Relaxed structures from a DFT study of Al on Ga's site at the threading mixed (a+c) dislocation in GaN (P63mc)

They can include metastable forms and reference structures, such as a clean host or a free molecule. Learned potentials proposed many of the starting structures, and made any amorphous part.

The defect in the dipole's cell (AlGa335N336, charge -2), relaxed in r2SCAN:
672
Lattice="19.2073 -19.3712 2.4399 18.9034 19.3712 -3.2153 0 0 10.3674" pbc="T T T"
N 16.96 11.999 -1.863
N 21.714 9.218 -1.769
N 20.174 11.988 -1.753
N 23.34 11.998 -1.789
N 15.491 14.85 -1.802
N 18.736 14.773 -1.653
Ga 13.679 10.169 -1.558
N 21.926 14.765 -1.633
Ga 28.045 7.452 -1.502
Ga 26.453 10.166 -1.367
N 20.63 17.539 -1.428
N 17.456 17.578 -1.435
Ga 16.893 10.121 -1.274
Ga 15.34 12.953 -1.314
Ga 24.915 7.428 -1.195
Ga 23.3 10.162 -1.174
Ga 24.94 12.918 -1.182
Ga 26.623 4.72 -1.121
Ga 18.548 7.351 -1.133
Ga 21.759 7.391 -1.078
Ga 20.115 10.135 -1.143
Ga 18.574 12.902 -1.124
Ga 21.775 12.909 -1.085
Ga 17.157 15.702 -0.994
Ga 20.345 4.613 -0.9
Ga 23.517 4.65 -0.929
Ga 20.361 15.674 -0.934
Ga 28.596 2.091 -0.792
Ga 25.465 1.915 -0.689
Ga 19.082 18.453 -0.709
Ga 35.331 0.977 -0.633
Ga 32.21 1.268 -0.623
Ga 19.148 1.821 -0.606
Ga 22.309 1.866 -0.622
Ga 30.317 -0.506 -0.487
N 32.566 4.779 -0.375
Ga 21.063 -0.927 -0.285
Ga 24.224 -0.888 -0.318
Ga 27.364 -0.805 -0.339
N 7.061 4.644 -0.291
Ga 12.852 0.551 -0.13
Ga 34.165 3.773 -0.12
N 10.322 4.583 -0.136
N 8.849 7.403 -0.075
Ga 26.211 -3.63 0.017
Ga 9.878 0.845 0.019
Ga 3.563 0.92 0.049
Ga 6.728 0.914 0.032
N 31.307 -4.39 0.12
N 10.516 10.215 0.09
Ga 29.483 -3.549 0.222
N 12.106 7.338 0.203
Ga 16.793 -3.797 0.325
Ga 5.435 3.697 0.257
Ga 8.64 3.669 0.317
N 29.559 4.8 0.272
N 13.661 4.436 0.357
Ga 7.205 6.473 0.444
N 27.985 7.473 0.438
N 13.725 10.182 0.415
Ga 11.905 3.592 0.527
Ga 10.422 6.42 0.622
N 15.332 7.283 0.585
N 26.409 10.186 0.578
Ga 31.276 -6.284 0.724
N 12.208 -4.766 0.733
Ga 31.19 4.056 0.713
N 16.922 10.126 0.692
N 15.381 12.973 0.655
Ga 15.398 -6.583 0.841
N 26.598 4.696 0.821
N 18.571 7.332 0.831
N 24.895 7.423 0.751
N 20.119 10.139 0.814
N 23.282 10.171 0.776
N 18.578 12.922 0.836
N 24.897 12.948 0.767
N 10.647 -7.434 0.889
N 17.156 4.501 0.949
Ga 29.61 6.603 0.888
N 21.765 7.378 0.877
Ga 12.078 9.213 0.856
N 21.754 12.931 0.868
N 33.486 -1.645 1.01
N 23.532 4.626 1.022
Ga 13.663 6.293 0.996
N 17.144 15.734 0.968
N 20.33 15.708 1.022
Ga 13.845 -9.268 1.078
N 20.379 4.582 1.06
Ga 28.021 9.276 1.066
Ga 13.698 12.055 1.071
N 7.553 -7.384 1.239
Ga 13.849 -4.037 1.191
N 28.649 2.014 1.159
Ga 15.276 9.173 1.185
N 19.044 18.497 1.245
Ga 12.28 -6.577 1.341
N 9.227 -4.665 1.269
Ga 33.128 -3.533 1.256
N 35.352 1.037 1.326
N 32.236 1.356 1.315
N 22.342 1.833 1.336
N 25.499 1.879 1.27
Ga 26.505 6.537 1.32
Ga 24.88 9.253 1.347
N 30.297 -0.518 1.44
N 16.028 1.615 1.376
N 19.18 1.774 1.354
Ga 28.197 3.84 1.41
Ga 16.952 6.398 1.413
Ga 18.51 9.2 1.408
Ga 16.934 11.983 1.354
Ga 23.341 11.995 1.444
Ga 15.46 14.803 1.411
Ga 10.696 -9.237 1.505
N 6.16 -4.606 1.496
Ga 23.373 6.482 1.527
Ga 21.717 9.228 1.461
Ga 20.157 11.98 1.473
N 11.196 -1.984 1.561
N 24.245 -0.923 1.636
N 27.372 -0.844 1.61
Ga 15.653 3.49 1.632
Ga 20.191 6.451 1.558
Ga 18.707 14.748 1.569
Ga 21.904 14.749 1.596
N 8.052 -1.851 1.68
N 14.758 -1.379 1.709
N 17.91 -1.069 1.735
N 21.087 -0.968 1.672
Ga 35.141 -0.849 1.75
Ga 25.142 3.736 1.688
Ga 9.167 -6.502 1.783
N 4.892 -1.831 1.758
N 12.836 0.57 1.802
Ga 18.829 3.65 1.762
Ga 22.007 3.699 1.779
N 34.142 3.87 1.815
Ga 17.429 17.539 1.789
Ga 20.601 17.514 1.799
Ga 10.834 -3.821 1.851
N 23.029 -3.711 1.947
Ga 32.117 -0.574 1.888
N 19.874 -3.754 2.028
N 26.23 -3.669 1.977
N 3.587 0.944 2.005
N 6.748 0.939 1.987
N 9.888 0.879 1.97
Ga 27.158 1.038 1.989
Ga 30.358 1.471 2.028
N 23.059 -14.722 2.12
Ga 7.767 -3.707 2.134
Ga 17.682 0.819 2.125
Ga 20.815 0.909 2.09
Ga 23.976 0.952 2.052
Ga 33.846 2.016 2.131
N 19.894 -14.718 2.193
N 24.819 -11.965 2.247
N 21.621 -6.488 2.192
N 24.812 -6.456 2.168
N 29.482 -3.541 2.159
N 5.457 3.72 2.215
N 21.624 -11.978 2.27
N 23.264 -9.223 2.26
N 26.48 -9.193 2.313
N 28.053 -6.393 2.313
N 16.771 -3.886 2.263
Ga 4.63 -3.69 2.255
Ga 29.046 -1.66 2.347
Ga 14.658 0.576 2.262
N 8.665 3.699 2.278
N 16.777 -14.656 2.384
N 18.47 -11.968 2.435
N 20.09 -9.246 2.363
N 18.473 -6.539 2.379
Ga 19.56 -1.887 2.449
Ga 22.721 -1.839 2.388
Ga 25.885 -1.788 2.376
Ga 12.87 -1.385 2.404
Ga 9.7 -1.001 2.38
Ga 6.517 -0.929 2.447
N 7.223 6.49 2.404
Ga 19.603 -18.451 2.527
Ga 16.392 -2.037 2.543
Ga 3.344 -0.923 2.488
N 11.929 3.593 2.481
N 31.068 3.769 2.535
N 16.935 -9.257 2.625
N 10.455 6.437 2.589
Ga 21.469 -15.683 2.724
N 31.346 -6.294 2.701
Ga 21.492 -4.622 2.694
Ga 24.667 -4.58 2.664
Ga 11.557 1.707 2.698
Ga 2.039 1.848 2.733
Ga 8.38 1.821 2.713
Ga 5.206 1.852 2.706
Ga 18.332 -15.676 2.839
Ga 23.219 -12.905 2.85
N 15.332 -11.935 2.758
Ga 23.238 -7.368 2.843
N 15.34 -6.563 2.78
Ga 27.923 -4.488 2.781
N 29.547 6.545 2.827
N 12.114 9.208 2.828
Ga 20.059 -12.918 2.943
Ga 21.695 -10.151 2.939
Ga 24.873 -10.121 2.907
Ga 26.444 -7.32 2.894
Ga 18.389 -4.683 2.866
Ga 7.089 4.617 2.932
Ga 32.673 4.686 2.875
Ga 28.083 -10.106 3.027
N 13.787 -9.239 3.018
Ga 20.088 -7.409 2.955
N 13.729 -3.787 3.015
N 13.735 6.312 2.973
N 27.972 9.248 3.007
N 13.722 12.072 3.044
Ga 18.551 -10.163 3.122
Ga 29.679 -7.264 3.133
Ga 10.347 4.537 3.08
Ga 8.847 7.385 3.142
Ga 16.935 -12.888 3.181
N 12.206 -11.894 3.206
Ga 16.969 -7.44 3.242
N 33.135 -3.522 3.215
N 15.312 9.177 3.157
N 12.215 -6.527 3.281
Ga 15.319 -4.723 3.337
N 28.099 3.749 3.349
N 26.45 6.494 3.264
N 24.854 9.237 3.293
Ga 10.488 10.202 3.302
N 16.96 12 3.321
N 10.639 -9.205 3.446
Ga 31.385 -4.43 3.367
N 16.985 6.378 3.38
Ga 12.079 7.306 3.414
N 18.529 9.198 3.37
N 21.714 9.219 3.414
N 20.174 11.989 3.431
N 23.34 11.999 3.395
N 15.491 14.851 3.382
Ga 15.412 -10.144 3.453
Ga 29.701 4.749 3.515
N 20.186 6.428 3.515
N 23.342 6.451 3.477
N 18.734 14.776 3.531
Ga 13.829 -12.81 3.6
N 15.561 3.511 3.562
N 25.076 3.684 3.635
Ga 13.758 4.43 3.616
Ga 13.679 10.169 3.626
N 21.925 14.766 3.551
Ga 13.84 -7.443 3.678
N 9.107 -6.462 3.726
N 35.111 -0.804 3.704
N 18.785 3.618 3.719
N 21.958 3.655 3.733
Ga 28.045 7.453 3.681
N 17.452 17.585 3.749
N 10.737 -3.74 3.787
N 32.092 -0.555 3.826
Ga 15.296 7.293 3.796
Ga 26.453 10.166 3.817
N 20.628 17.54 3.756
Ga 12.267 -10.107 3.875
N 27.091 0.982 3.949
Ga 16.894 10.121 3.91
Ga 15.34 12.953 3.87
Ga 12.353 -4.725 3.98
N 20.762 0.858 4.044
N 23.914 0.898 4.007
N 30.298 1.368 3.97
Ga 24.915 7.428 3.989
Ga 20.114 10.136 4.04
Ga 23.3 10.162 4.01
Ga 24.94 12.918 4.002
Ga 10.711 -7.414 4.133
N 7.701 -3.66 4.08
N 17.63 0.783 4.073
N 33.841 2.098 4.075
Ga 26.624 4.72 4.063
Ga 18.548 7.352 4.051
Ga 21.759 7.391 4.106
Ga 18.573 12.904 4.06
Ga 21.775 12.91 4.098
N 4.582 -3.651 4.206
Ga 33.467 -1.728 4.228
N 14.624 0.549 4.194
Ga 17.098 4.554 4.164
Ga 17.155 15.706 4.19
Ga 20.36 15.675 4.25
N 22.669 -1.891 4.343
N 25.835 -1.843 4.331
N 28.977 -1.744 4.303
N 12.821 -1.32 4.34
N 9.64 -0.953 4.339
Ga 20.346 4.613 4.284
Ga 23.517 4.65 4.254
N 19.51 -1.941 4.404
N 3.296 -0.881 4.443
N 6.459 -0.884 4.403
Ga 28.595 2.093 4.394
N 19.626 -18.417 4.484
Ga 7.578 -7.384 4.48
Ga 9.256 -4.688 4.512
N 16.391 -2.114 4.493
Ga 25.465 1.915 4.495
Ga 19.08 18.454 4.476
N 21.442 -4.663 4.646
N 24.637 -4.616 4.623
Ga 35.329 0.979 4.571
Ga 32.208 1.269 4.59
Ga 15.994 1.72 4.596
Ga 19.148 1.821 4.578
Ga 22.309 1.866 4.562
N 21.487 -15.66 4.677
Ga 6.154 -4.621 4.732
N 27.908 -4.543 4.75
Ga 30.319 -0.506 4.695
N 11.492 1.78 4.656
N 1.991 1.89 4.687
N 5.16 1.891 4.661
N 8.335 1.865 4.67
N 18.339 -15.64 4.79
N 23.226 -12.89 4.804
N 23.215 -7.385 4.798
N 18.314 -4.741 4.811
Ga 11.148 -2.066 4.794
Ga 27.364 -0.805 4.846
N 32.572 4.788 4.814
N 20.052 -12.9 4.892
N 21.679 -10.149 4.89
N 24.875 -10.119 4.865
N 20.043 -7.429 4.902
N 26.442 -7.339 4.857
Ga 8.024 -1.881 4.907
Ga 14.733 -1.282 4.947
Ga 21.063 -0.927 4.898
Ga 24.224 -0.888 4.865
N 7.061 4.644 4.893
N 28.103 -10.108 4.993
Ga 4.865 -1.852 4.987
Ga 17.887 -0.996 4.957
N 10.321 4.583 5.048
N 16.909 -12.86 5.123
N 18.516 -10.161 5.067
N 29.711 -7.283 5.106
Ga 12.852 0.551 5.054
Ga 34.168 3.78 5.072
N 8.849 7.403 5.109
Ga 18.086 -17.505 5.246
N 16.9 -7.469 5.185
Ga 23.01 -3.676 5.174
Ga 26.211 -3.63 5.2
Ga 9.878 0.844 5.203
Ga 3.562 0.92 5.233
Ga 6.727 0.914 5.216
Ga 23.098 -14.75 5.35
N 15.203 -4.811 5.276
N 31.306 -4.391 5.304
Ga 19.863 -3.71 5.26
N 10.516 10.216 5.273
Ga 19.948 -14.755 5.427
N 15.358 -10.158 5.394
Ga 21.623 -6.459 5.424
Ga 24.8 -6.427 5.394
Ga 29.483 -3.549 5.406
Ga 5.435 3.697 5.441
N 12.106 7.338 5.387
N 13.765 -12.84 5.54
Ga 21.658 -11.989 5.503
Ga 24.835 -11.974 5.473
Ga 23.274 -9.212 5.489
Ga 26.473 -9.186 5.536
Ga 28.022 -6.371 5.532
Ga 16.793 -3.796 5.509
Ga 8.64 3.669 5.5
N 13.661 4.436 5.541
N 29.556 4.805 5.453
Ga 16.854 -14.707 5.628
Ga 20.119 -9.236 5.599
N 13.766 -7.477 5.618
Ga 18.495 -6.508 5.62
Ga 7.205 6.473 5.628
N 27.984 7.475 5.622
N 13.725 10.181 5.599
Ga 18.524 -11.986 5.674
Ga 11.905 3.592 5.711
N 12.205 -10.134 5.815
Ga 10.422 6.42 5.805
N 15.332 7.283 5.769
N 26.409 10.187 5.761
N 15.382 12.972 5.838
Ga 16.985 -9.264 5.866
Ga 31.276 -6.285 5.907
N 12.208 -4.766 5.917
Ga 31.189 4.068 5.892
N 24.895 7.423 5.935
N 16.922 10.125 5.876
Ga 15.4 -11.97 5.998
Ga 15.398 -6.582 6.025
N 26.599 4.696 6.004
N 18.571 7.332 6.014
Ga 12.078 9.213 6.039
N 20.119 10.138 5.997
N 23.282 10.171 5.96
N 18.578 12.921 6.02
N 24.897 12.948 5.951
N 10.646 -7.433 6.073
N 17.156 4.501 6.133
Ga 29.609 6.606 6.072
N 21.765 7.378 6.06
N 21.754 12.931 6.052
N 33.486 -1.646 6.192
N 20.38 4.582 6.243
N 23.532 4.626 6.205
Ga 13.663 6.293 6.18
Ga 28.02 9.277 6.249
N 17.145 15.733 6.151
N 20.331 15.708 6.206
Ga 13.845 -9.266 6.262
N 28.653 2.016 6.344
Ga 13.698 12.055 6.255
Ga 12.274 -11.931 6.449
N 7.553 -7.384 6.423
Ga 13.849 -4.036 6.375
Ga 33.128 -3.532 6.439
Ga 15.276 9.172 6.369
N 19.045 18.497 6.429
Ga 12.28 -6.576 6.525
N 9.226 -4.664 6.452
N 35.314 1.062 6.539
N 32.275 1.37 6.534
N 19.181 1.774 6.537
N 22.342 1.833 6.52
N 25.501 1.88 6.453
Ga 26.504 6.537 6.503
Ga 24.88 9.253 6.53
Ga 16.935 11.982 6.537
N 30.305 -0.51 6.621
N 16.028 1.615 6.559
Ga 28.198 3.841 6.595
Ga 16.952 6.398 6.597
Ga 18.51 9.2 6.592
Ga 21.717 9.228 6.644
Ga 23.341 11.995 6.628
Ga 15.461 14.802 6.594
Ga 10.695 -9.236 6.688
N 6.16 -4.606 6.68
N 11.196 -1.983 6.745
Ga 20.191 6.451 6.741
Ga 23.373 6.482 6.71
Ga 20.158 11.979 6.657
N 24.247 -0.922 6.82
N 27.376 -0.842 6.794
Ga 15.653 3.49 6.816
Ga 18.707 14.747 6.752
Ga 21.905 14.749 6.78
N 8.051 -1.851 6.863
N 4.892 -1.831 6.942
N 14.758 -1.379 6.893
N 17.91 -1.069 6.919
N 21.087 -0.968 6.855
Ga 35.136 -0.842 6.934
Ga 18.829 3.65 6.946
Ga 25.143 3.736 6.872
Ga 9.166 -6.501 6.967
Ga 10.833 -3.821 7.035
N 12.836 0.57 6.986
Ga 22.007 3.698 6.963
N 34.143 3.823 7.008
Ga 17.43 17.536 6.972
Ga 20.601 17.514 6.983
N 23.029 -3.711 7.13
Ga 32.123 -0.569 7.074
N 18.039 -17.454 7.203
N 19.875 -3.754 7.211
N 26.231 -3.668 7.161
N 3.585 0.944 7.188
N 6.747 0.939 7.171
N 9.887 0.879 7.154
Ga 23.977 0.952 7.235
Ga 27.162 1.04 7.172
Ga 30.371 1.48 7.209
N 23.059 -14.722 7.304
Ga 7.766 -3.707 7.317
N 29.484 -3.538 7.343
Ga 17.682 0.82 7.308
Ga 20.815 0.909 7.274
Al 33.851 2.028 7.319
N 19.894 -14.718 7.376
N 24.819 -11.965 7.43
N 23.264 -9.223 7.443
N 21.621 -6.487 7.375
N 24.813 -6.456 7.352
N 16.771 -3.886 7.447
Ga 4.63 -3.69 7.438
Ga 14.658 0.576 7.445
N 5.456 3.72 7.398
N 21.624 -11.978 7.454
N 20.09 -9.246 7.546
N 26.48 -9.192 7.497
N 28.054 -6.392 7.497
Ga 29.052 -1.655 7.529
N 8.665 3.699 7.462
N 16.779 -14.653 7.572
N 18.471 -11.967 7.619
N 18.473 -6.539 7.563
Ga 19.56 -1.887 7.633
Ga 22.722 -1.839 7.572
Ga 25.887 -1.787 7.559
Ga 12.87 -1.385 7.588
Ga 9.7 -1.001 7.563
Ga 6.516 -0.929 7.631
N 7.223 6.49 7.588
Ga 19.602 -18.451 7.711
Ga 16.393 -2.037 7.726
Ga 3.343 -0.922 7.672
N 11.929 3.593 7.665
N 31.062 3.765 7.711
N 16.937 -9.255 7.809
Ga 24.667 -4.579 7.848
N 10.455 6.437 7.772
Ga 21.469 -15.683 7.908
N 15.334 -11.932 7.94
N 31.346 -6.294 7.885
Ga 21.493 -4.622 7.877
Ga 11.556 1.707 7.882
Ga 2.035 1.848 7.917
Ga 8.379 1.821 7.897
Ga 5.205 1.852 7.89
Ga 18.333 -15.675 8.024
Ga 23.219 -12.905 8.034
Ga 23.238 -7.368 8.027
N 15.341 -6.562 7.963
Ga 18.389 -4.682 8.05
Ga 27.924 -4.485 7.964
N 29.547 6.543 8.011
N 12.114 9.208 8.012
Ga 20.06 -12.918 8.127
Ga 21.696 -10.151 8.122
Ga 24.873 -10.121 8.091
Ga 20.089 -7.408 8.139
Ga 26.444 -7.32 8.077
Ga 7.089 4.617 8.115
Ga 32.674 4.673 8.055
Ga 28.083 -10.106 8.211
N 13.787 -9.237 8.202
N 13.729 -3.786 8.199
N 13.735 6.312 8.156
N 27.973 9.248 8.19
N 13.722 12.072 8.228
Ga 18.551 -10.162 8.306
Ga 29.679 -7.264 8.316
Ga 10.347 4.537 8.263
Ga 8.847 7.385 8.325
N 15.312 9.177 8.341
Ga 16.936 -12.885 8.364
N 12.205 -11.891 8.39
Ga 16.969 -7.439 8.426
N 33.136 -3.524 8.399
N 26.45 6.493 8.447
N 12.215 -6.526 8.464
Ga 15.319 -4.723 8.521
N 28.099 3.749 8.533
N 24.854 9.237 8.477
Ga 10.488 10.202 8.486
Ga 15.413 -10.141 8.637
N 10.638 -9.204 8.63
Ga 31.386 -4.43 8.55
N 16.985 6.378 8.563
Ga 12.079 7.306 8.598
N 18.529 9.198 8.554
N 15.561 3.511 8.746
Ga 29.702 4.747 8.701
N 20.186 6.428 8.699
N 23.342 6.451 8.661
Ga 13.831 -12.802 8.784
N 25.076 3.684 8.818
Ga 13.758 4.43 8.8
Ga 13.841 -7.442 8.861
N 9.107 -6.462 8.91
N 35.111 -0.811 8.886
N 18.785 3.617 8.903
N 21.958 3.655 8.916
N 10.737 -3.739 8.97
N 32.088 -0.565 9.01
Ga 15.296 7.293 8.98
Ga 12.267 -10.105 9.059
N 27.09 0.982 9.132
N 30.296 1.365 9.149
Ga 12.353 -4.725 9.163
N 20.762 0.858 9.227
N 23.913 0.898 9.191
N 33.843 2.097 9.215
Ga 10.711 -7.413 9.317
N 7.701 -3.66 9.263
N 17.63 0.783 9.257
Ga 17.098 4.554 9.347
N 4.582 -3.651 9.39
Ga 33.467 -1.732 9.413
N 14.624 0.549 9.378
N 22.669 -1.891 9.526
N 25.834 -1.843 9.514
N 28.976 -1.743 9.485
N 12.821 -1.32 9.523
N 9.64 -0.953 9.522
N 19.509 -1.942 9.588
N 3.296 -0.881 9.627
N 6.459 -0.884 9.586
N 19.619 -18.416 9.667
Ga 7.578 -7.383 9.664
Ga 9.256 -4.688 9.696
N 16.391 -2.114 9.677
N 21.442 -4.664 9.829
N 24.636 -4.616 9.807
Ga 15.994 1.72 9.779
N 11.492 1.78 9.84
N 5.161 1.891 9.845
N 21.485 -15.659 9.861
Ga 6.154 -4.621 9.916
N 27.908 -4.542 9.933
N 1.992 1.89 9.87
N 8.336 1.865 9.854
N 18.338 -15.639 9.972
N 23.225 -12.89 9.988
N 24.875 -10.119 10.049
N 23.215 -7.385 9.982
N 26.442 -7.339 10.041
N 18.313 -4.741 9.994
Ga 11.148 -2.065 9.978
N 20.051 -12.9 10.076
N 21.679 -10.15 10.073
N 20.043 -7.43 10.086
Ga 8.024 -1.881 10.09
Ga 14.733 -1.282 10.131
Ga 17.887 -0.996 10.141
N 28.102 -10.108 10.176
Ga 4.865 -1.853 10.17
N 16.905 -12.865 10.306
N 18.515 -10.163 10.251
N 29.711 -7.283 10.289
Ga 18.079 -17.502 10.429
N 16.9 -7.471 10.369
Ga 19.862 -3.71 10.444
Ga 23.01 -3.676 10.358
Ga 23.097 -14.75 10.533
N 15.202 -4.812 10.459
Ga 19.946 -14.755 10.611
N 15.357 -10.16 10.578
Ga 21.623 -6.46 10.608
Ga 24.8 -6.427 10.578
N 13.767 -12.85 10.724
Ga 21.657 -11.989 10.687
Ga 24.835 -11.974 10.656
Ga 23.274 -9.212 10.673
Ga 26.473 -9.186 10.719
Ga 28.022 -6.371 10.716
Ga 16.846 -14.713 10.808
Ga 20.118 -9.238 10.783
N 13.766 -7.478 10.801
Ga 18.495 -6.508 10.803
Ga 18.522 -11.989 10.858
N 12.206 -10.137 10.999
Ga 16.984 -9.266 11.05
Ga 15.399 -11.974 11.183
Ga 12.276 -11.935 11.633
N 18.045 -17.453 12.383
